Relaxed structures: P4/nmm CaHBr(001) on P4/nmm SmSF(001)

1 cell of CaHBr(001) on 1 of SmSF(001), with [010] along [100]; the film is strained by +0.7% and +0.7% in the plane and −1.1% along its normal. The learned potential PET-MAD placed the film on the substrate, for up to three pairs of terminations. DFT then relaxed up to 6 Å on each side of the interface, with the rest of the substrate held and the rest of the film rigid, and the same atoms of each slab alone.

The interface (6 Br, 6 Ca, 6 F, 6 H, 6 S and 6 Sm atoms), relaxed in r2SCAN+rVV10:
36
Lattice="3.8662 0 0 0 3.8662 0 0 0 56" pbc="T T F"
S 1.939 0.001 7.431
Sm 0.008 1.929 8.361
F 0.007 0 9.866
F 1.937 1.933 9.866
Sm 1.931 0 11.389
S 0 1.933 12.193
S 1.933 0 14.212
Sm 0 1.933 15.07
F 0 0 16.63
F 1.933 1.933 16.63
Sm 1.933 0 18.189
S 0 1.933 19.047
S 1.933 0 21.066
Sm 0 1.933 21.925
F 0 0 23.473
F 1.933 1.933 23.473
Sm 1.933 0 25.022
S 0.001 1.933 25.936
Br 1.934 3.865 28.109
Ca 0.001 1.932 29.256
H 1.934 1.932 30.552
H 0.001 3.865 30.552
Ca 1.935 3.865 31.835
Br 0.002 1.932 33.119
Br 1.937 0.001 35.755
Ca 0.004 1.934 37.052
H 0 0.003 38.334
H 1.939 1.93 38.334
Ca 1.935 3.865 39.616
Br 0.002 1.932 40.913
Br 1.937 0.001 43.549
Ca 3.864 1.936 44.833
H 0 0.006 46.118
H 1.933 1.934 46.118
Ca 1.934 0.004 47.397
Br 0 1.939 48.741

The strained slab of P4/nmm CaHBr(001) alone (6 Br, 6 Ca and 6 H atoms), relaxed in r2SCAN+rVV10:
18
Lattice="3.8662 0 0 0 3.8662 0 0 0 34.56" pbc="T T F"
Br 1.933 3.865 6.872
Ca 0 1.931 8.214
H 1.933 1.93 9.494
H 0 3.863 9.494
Ca 1.933 3.863 10.78
Br 0.001 1.927 12.066
Br 1.936 3.862 14.703
Ca 0.003 1.929 15.999
H 1.938 1.925 17.281
H 3.865 3.864 17.281
Ca 1.934 3.86 18.564
Br 0.001 1.927 19.86
Br 1.936 3.862 22.496
Ca 3.863 1.931 23.78
H 3.866 0.001 25.065
H 1.932 1.929 25.066
Ca 1.933 3.865 26.344
Br 3.866 1.934 27.689
